Relaxed structures: P213 ZrOS(100) on Fm-3m NiO(100)

1 cell of ZrOS(100) on 2 of NiO(100), with [001] along [01-1]; the film is strained by +2.9% and +2.7% in the plane and −2.6% along its normal. The learned potential PET-MAD placed the film on the substrate, for up to three pairs of terminations. DFT then relaxed up to 6 Å on each side of the interface, with the rest of the substrate held and the rest of the film rigid, and the same atoms of each slab alone.

The interface (36 Ni, 50 O, 14 S and 14 Zr atoms), relaxed in r2SCAN+rVV10:
114
Lattice="0 5.8625 0 -5.8727 0 0 0 0 50.4" pbc="T T F"
O -4.407 1.442 6.764
O -1.47 1.442 6.764
Ni -2.939 2.907 6.779
Ni -0.003 2.907 6.779
O -4.407 4.373 6.764
O -1.471 4.373 6.764
Ni -2.939 5.839 6.776
Ni -0.003 5.839 6.776
Ni -4.407 1.441 8.875
Ni -1.471 1.441 8.875
O -2.939 2.906 8.896
O -0.003 2.906 8.896
Ni -4.407 4.372 8.875
Ni -1.471 4.372 8.875
O -2.938 5.838 8.893
O -0.002 5.838 8.893
O -4.405 1.441 10.996
O -1.469 1.441 10.996
Ni -2.937 2.906 10.978
Ni -0.001 2.906 10.978
O -4.406 4.372 10.996
O -1.469 4.372 10.996
Ni -2.938 5.838 10.977
Ni -0.001 5.838 10.977
Ni -4.404 1.44 13.088
Ni -1.468 1.44 13.088
O -2.936 2.906 13.088
O 0 2.906 13.088
Ni -4.404 4.371 13.088
Ni -1.468 4.371 13.088
O -2.936 5.837 13.088
O 0 5.837 13.088
O -4.404 1.445 15.162
O -1.468 1.445 15.162
Ni -2.936 2.911 15.162
Ni 0 2.911 15.162
O -4.404 4.376 15.162
O -1.468 4.376 15.162
Ni -2.936 5.842 15.162
Ni 0 5.842 15.162
Ni -4.404 1.45 17.237
Ni -1.468 1.45 17.237
O -2.936 2.916 17.237
O 0 2.916 17.237
Ni -4.404 4.382 17.237
Ni -1.468 4.382 17.237
O -2.936 5.847 17.237
O 0 5.847 17.237
O -4.403 1.449 19.319
O -1.47 1.449 19.316
Ni -5.871 2.919 19.325
Ni -2.938 2.921 19.332
O -4.405 4.382 19.334
O -1.468 4.382 19.324
Ni -2.937 5.841 19.334
Ni 0 5.843 19.334
Ni -4.393 1.448 21.41
Ni -1.482 1.451 21.368
O -5.854 2.933 21.404
O -2.953 2.944 21.429
Ni -4.404 4.391 21.427
Ni -1.47 4.384 21.441
O -5.861 5.829 21.438
O -2.949 5.827 21.448
O -1.491 1.477 23.337
O -4.383 1.462 23.403
Ni -0.053 2.848 23.449
Ni -0.048 0.082 23.548
O -1.45 4.351 23.469
Ni -2.861 0.017 23.599
Ni -2.912 2.859 23.557
O -4.459 4.325 23.688
Zr -4.463 4.558 25.731
O -2.796 5.608 25.695
S -0.073 0.716 25.857
S -3.117 2.719 26.644
O -0.156 3.685 26.805
Zr -1.649 5.056 27.258
Zr -5.471 2.124 28.065
O -1.192 0.803 28.537
S -4.046 5.618 28.555
O -4.123 2.606 29.586
S -1.092 3.616 29.564
Zr -2.515 1.307 30.05
Zr -4.559 4.224 30.847
O -2.96 5.542 31.308
S -0.125 0.678 31.364
S -3.061 2.7 32.307
O -0.023 3.7 32.365
Zr -1.622 5.018 32.826
Zr -5.466 2.086 33.626
O -1.192 0.769 34.087
S -4.027 5.631 34.144
O -4.129 2.611 35.145
S -1.091 3.61 35.087
Zr -2.53 1.292 35.606
Zr -4.559 4.224 36.406
S -0.125 0.678 36.923
O -2.96 5.542 36.867
S -3.061 2.7 37.866
O -0.023 3.7 37.924
Zr -1.622 5.018 38.385
Zr -5.427 2.038 39.165
O -1.196 0.795 39.607
S -4.007 5.617 39.653
O -4.109 2.565 40.668
S -1.109 3.649 40.715
Zr -2.513 1.257 41.193
Zr -4.49 4.177 41.921
S -0.222 0.646 42.439
O -3.075 5.555 42.424
Zr -1.442 4.51 43.212
S -2.969 2.593 43.439
O -5.579 3.773 43.511

The strained slab of P213 ZrOS(100) alone (14 O, 14 S and 14 Zr atoms), relaxed in r2SCAN+rVV10:
42
Lattice="0 5.8625 0 -5.8727 0 0 0 0 32" pbc="T T F"
O -2.669 5.456 7.112
S -0.043 0.759 7.184
Zr -4.395 4.712 7.41
S -3.173 2.704 8.17
O -0.149 3.661 8.199
Zr -1.57 5.039 8.686
Zr -5.46 2.099 9.42
S -4.063 5.575 9.902
O -1.184 0.789 9.952
O -4.143 2.568 11.012
S -1.087 3.599 10.965
Zr -2.508 1.317 11.437
Zr -4.575 4.203 12.233
O -2.977 5.522 12.694
S -0.141 0.658 12.75
S -3.078 2.68 13.694
O -0.04 3.679 13.751
Zr -1.639 4.997 14.212
Zr -5.482 2.066 15.012
O -1.208 0.748 15.473
S -4.043 5.611 15.53
O -4.145 2.59 16.531
S -1.107 3.589 16.473
Zr -2.546 1.272 16.992
Zr -4.575 4.203 17.792
S -0.141 0.658 18.309
O -2.977 5.522 18.253
S -3.078 2.68 19.253
O -0.04 3.679 19.31
Zr -1.639 4.997 19.771
Zr -5.443 2.018 20.551
O -1.213 0.775 20.993
S -4.023 5.596 21.039
O -4.125 2.544 22.054
S -1.126 3.629 22.102
Zr -2.53 1.237 22.578
Zr -4.506 4.156 23.307
S -0.238 0.625 23.825
O -3.092 5.534 23.81
Zr -1.458 4.489 24.598
S -2.986 2.573 24.825
O -5.595 3.752 24.897

The interface (36 Ni, 50 O, 14 S and 14 Zr atoms), relaxed in r2SCAN+rVV10:
114
Lattice="0 5.8625 0 -5.8727 0 0 0 0 50.4" pbc="T T F"
O -4.407 1.442 6.529
O -1.47 1.442 6.529
Ni -2.939 2.907 6.543
Ni -0.003 2.907 6.543
O -4.407 4.373 6.529
O -1.471 4.373 6.529
Ni -2.939 5.839 6.541
Ni -0.003 5.839 6.541
Ni -4.407 1.441 8.639
Ni -1.471 1.441 8.639
Ni -4.407 4.372 8.64
Ni -1.471 4.372 8.64
O -2.939 2.906 8.661
O -0.003 2.906 8.661
O -2.938 5.838 8.658
O -0.002 5.838 8.658
Ni -2.937 2.906 10.743
Ni -0.001 2.906 10.743
Ni -2.938 5.838 10.742
Ni -0.001 5.838 10.742
O -4.405 1.441 10.761
O -1.469 1.441 10.761
O -4.406 4.372 10.761
O -1.469 4.372 10.761
Ni -4.404 1.44 12.852
Ni -1.468 1.44 12.852
O -2.936 2.906 12.852
O 0 2.906 12.852
Ni -4.404 4.371 12.852
Ni -1.468 4.371 12.852
O -2.936 5.837 12.852
O 0 5.837 12.852
O -4.404 1.445 14.927
O -1.468 1.445 14.927
Ni -2.936 2.911 14.927
Ni 0 2.911 14.927
O -4.404 4.376 14.927
O -1.468 4.376 14.927
Ni -2.936 5.842 14.927
Ni 0 5.842 14.927
Ni -4.404 1.45 17.001
Ni -1.468 1.45 17.001
O -2.936 2.916 17.001
O 0 2.916 17.001
Ni -4.404 4.382 17.001
Ni -1.468 4.382 17.001
O -2.936 5.847 17.001
O 0 5.847 17.001
O -4.398 1.455 19.089
O -1.465 1.455 19.08
Ni -5.866 2.925 19.099
Ni -2.933 2.924 19.098
O -4.398 4.388 19.088
O -1.464 4.384 19.085
Ni -5.867 5.849 19.088
Ni -2.932 5.849 19.1
Ni -4.395 1.469 21.146
Ni -1.463 4.392 21.147
Ni -1.456 1.476 21.17
O -2.907 2.961 21.212
O -0.008 2.966 21.202
Ni -4.386 4.388 21.222
O -2.9 5.826 21.204
O -0.012 5.821 21.165
O -4.43 1.422 23.093
O -1.416 1.46 23.134
Ni -5.859 0.012 23.208
Ni -2.945 0.084 23.333
O -4.394 4.422 23.258
Ni -5.815 2.88 23.373
Ni -2.97 2.853 23.388
O -1.475 4.552 23.87
O -5.855 2.785 25.401
S -2.927 2.008 25.55
Zr -1.44 4.087 25.89
Zr -5.145 1.477 26.77
O -0.833 0.038 26.907
S -3.731 4.958 27.111
S -0.759 2.935 28.221
O -3.806 1.938 28.297
Zr -2.161 0.627 28.535
Zr -4.175 3.602 29.47
S -5.645 0.031 29.926
O -2.581 4.923 29.862
S -2.685 2.059 30.895
O -5.52 3.058 30.953
Zr -1.246 4.376 31.413
Zr -5.09 1.445 32.214
O -0.816 0.127 32.674
S -3.65 4.99 32.732
O -3.752 1.969 33.733
S -0.714 2.968 33.675
Zr -2.154 0.651 34.194
Zr -4.183 3.582 34.993
S -5.622 0.037 35.511
O -2.584 4.901 35.455
S -2.685 2.059 36.454
O -5.52 3.058 36.512
Zr -1.246 4.376 36.973
Zr -5.09 1.445 37.773
O -0.816 0.127 38.233
S -3.65 4.99 38.291
O -3.77 1.997 39.338
S -0.69 2.953 39.253
Zr -2.182 0.69 39.693
Zr -4.155 3.564 40.697
O -2.494 4.898 40.899
S -5.565 5.814 40.892
S -2.577 2.039 42.058
O -5.51 2.943 42.247
Zr -1.243 4.411 42.475
Zr -4.907 0.988 43.003
S -3.431 4.954 43.746
O -0.499 5.814 43.705

The strained slab of P213 ZrOS(100) alone (14 O, 14 S and 14 Zr atoms), relaxed in r2SCAN+rVV10:
42
Lattice="0 5.8625 0 -5.8727 0 0 0 0 32" pbc="T T F"
S -2.867 2.052 6.88
O -5.816 2.885 6.874
Zr -1.392 3.951 7.554
Zr -5.062 1.512 8.119
O -0.803 0.041 8.337
S -3.734 4.988 8.532
O -3.81 1.986 9.694
S -0.747 2.916 9.689
Zr -2.152 0.658 9.896
Zr -4.138 3.65 10.889
S -5.622 0.055 11.333
O -2.546 4.953 11.251
S -2.661 2.087 12.297
O -5.496 3.086 12.355
Zr -1.222 4.404 12.816
Zr -5.065 1.472 13.616
O -0.792 0.155 14.076
S -3.626 5.018 14.134
O -3.728 1.997 15.135
S -0.69 2.996 15.077
Zr -2.129 0.679 15.596
Zr -4.158 3.61 16.396
S -5.598 0.065 16.913
O -2.56 4.928 16.857
S -2.661 2.087 17.857
O -5.496 3.086 17.914
Zr -1.222 4.404 18.375
Zr -5.065 1.472 19.175
O -0.792 0.155 19.636
S -3.626 5.018 19.693
O -3.746 2.025 20.74
S -0.666 2.981 20.655
Zr -2.158 0.718 21.095
Zr -4.131 3.592 22.099
O -2.47 4.926 22.301
S -5.54 5.841 22.294
S -2.553 2.067 23.461
O -5.486 2.971 23.65
Zr -1.219 4.439 23.878
Zr -4.883 1.016 24.405
S -3.406 4.982 25.148
O -0.475 5.841 25.108

The interface (36 Ni, 50 O, 14 S and 14 Zr atoms), relaxed in r2SCAN+rVV10:
114
Lattice="0 5.8625 0 -5.8727 0 0 0 0 53.76" pbc="T T F"
O -4.407 1.442 7.065
O -1.47 1.442 7.065
Ni -2.939 2.907 7.08
Ni -0.003 2.907 7.08
O -4.407 4.373 7.065
O -1.471 4.373 7.065
Ni -2.939 5.839 7.077
Ni -0.003 5.839 7.077
Ni -4.407 1.441 9.175
Ni -1.471 1.441 9.175
O -2.939 2.906 9.197
O -0.003 2.906 9.197
Ni -4.407 4.372 9.176
Ni -1.471 4.372 9.176
O -2.938 5.838 9.194
O -0.002 5.838 9.194
O -4.405 1.441 11.297
O -1.469 1.441 11.297
Ni -2.937 2.906 11.279
Ni -0.001 2.906 11.279
O -4.406 4.372 11.297
O -1.469 4.372 11.297
Ni -2.938 5.838 11.278
Ni -0.001 5.838 11.278
Ni -4.404 1.44 13.388
Ni -1.468 1.44 13.388
O -2.936 2.906 13.388
O 0 2.906 13.388
Ni -4.404 4.371 13.388
Ni -1.468 4.371 13.388
O -2.936 5.837 13.388
O 0 5.837 13.388
O -4.404 1.445 15.463
O -1.468 1.445 15.463
Ni -2.936 2.911 15.463
Ni 0 2.911 15.463
O -4.404 4.376 15.463
O -1.468 4.376 15.463
Ni -2.936 5.842 15.463
Ni 0 5.842 15.463
Ni -4.404 1.45 17.537
Ni -1.468 1.45 17.537
O -2.936 2.916 17.537
O 0 2.916 17.537
Ni -4.404 4.382 17.537
Ni -1.468 4.382 17.537
O -2.936 5.847 17.537
O 0 5.847 17.537
O -4.404 1.455 19.619
O -1.464 1.455 19.624
Ni -5.871 2.917 19.631
Ni -2.933 2.918 19.622
O -4.404 4.382 19.62
O -1.464 4.382 19.62
Ni -5.871 5.851 19.623
Ni -2.933 5.851 19.62
Ni -4.403 1.461 21.714
Ni -1.46 1.46 21.725
O -5.872 2.92 21.738
O -2.928 2.917 21.698
Ni -4.402 4.387 21.709
Ni -1.46 4.387 21.712
O -5.87 5.856 21.704
O -2.928 5.854 21.684
Ni -2.933 0.007 23.733
O -4.383 1.459 23.749
Ni -2.929 2.945 23.748
O -4.382 4.413 23.742
O -1.473 4.412 23.748
Ni -5.86 0.003 23.764
O -1.474 1.455 23.789
Ni -5.855 2.94 23.856
S -5.855 3.01 26.288
O -5.737 5.831 27.258
Zr -1.002 1.472 27.784
Zr -5.205 4.342 28.408
S -3.518 2.012 28.772
O -0.741 3.033 29.109
O -3.679 4.872 29.845
S -0.679 0.002 30.03
Zr -2.178 3.53 30.476
Zr -4.155 0.554 31.205
O -2.577 1.887 31.685
S -5.559 2.884 31.785
S -2.647 4.908 32.695
O -5.482 0.045 32.753
Zr -1.209 1.363 33.213
Zr -5.052 4.294 34.014
S -3.613 1.976 34.532
O -0.778 2.976 34.474
O -3.715 4.818 35.532
S -0.677 5.817 35.474
Zr -2.116 3.5 35.993
Zr -4.145 0.569 36.793
O -2.547 1.887 37.255
S -5.584 2.886 37.311
O -5.482 0.045 38.312
S -2.647 4.908 38.254
Zr -1.209 1.363 38.772
Zr -5.052 4.294 39.573
O -0.778 2.976 40.033
S -3.613 1.976 40.091
S -0.712 5.817 40.998
O -3.685 4.811 41.106
Zr -2.105 3.485 41.584
Zr -4.069 0.601 42.299
S -5.585 2.931 42.748
O -2.589 1.953 42.958
O -5.512 0.11 43.653
S -2.736 4.958 44.03
Zr -1.053 1.411 44.366
Zr -5.278 4.413 44.961
O -0.527 2.893 45.507
S -0.382 0.063 46.507

The strained slab of P213 ZrOS(100) alone (14 O, 14 S and 14 Zr atoms), relaxed in r2SCAN+rVV10:
42
Lattice="0 5.8625 0 -5.8727 0 0 0 0 33.6" pbc="T T F"
S -5.818 2.971 6.702
O -5.731 5.805 7.678
Zr -0.963 1.471 8.213
Zr -5.19 4.32 8.811
S -3.488 1.996 9.171
O -0.716 3.021 9.539
O -3.655 4.857 10.246
S -0.653 5.851 10.449
Zr -2.159 3.521 10.889
Zr -4.129 0.538 11.607
O -2.553 1.874 12.089
S -5.53 2.869 12.194
S -2.62 4.893 13.101
O -5.455 0.03 13.159
Zr -1.181 1.348 13.619
Zr -5.025 4.279 14.419
S -3.586 1.961 14.938
O -0.751 2.961 14.88
O -3.688 4.803 15.938
S -0.65 5.802 15.88
Zr -2.089 3.485 16.399
Zr -4.118 0.554 17.199
O -2.519 1.872 17.66
S -5.557 2.871 17.717
O -5.455 0.03 18.718
S -2.62 4.893 18.66
Zr -1.181 1.348 19.178
Zr -5.025 4.279 19.978
O -0.751 2.961 20.439
S -3.586 1.961 20.497
S -0.684 5.802 21.404
O -3.658 4.796 21.512
Zr -2.078 3.47 21.99
Zr -4.042 0.586 22.705
S -5.558 2.916 23.154
O -2.562 1.938 23.364
O -5.484 0.095 24.059
S -2.708 4.943 24.436
Zr -1.026 1.396 24.772
Zr -5.25 4.398 25.366
O -0.5 2.878 25.913
S -0.355 0.048 26.913
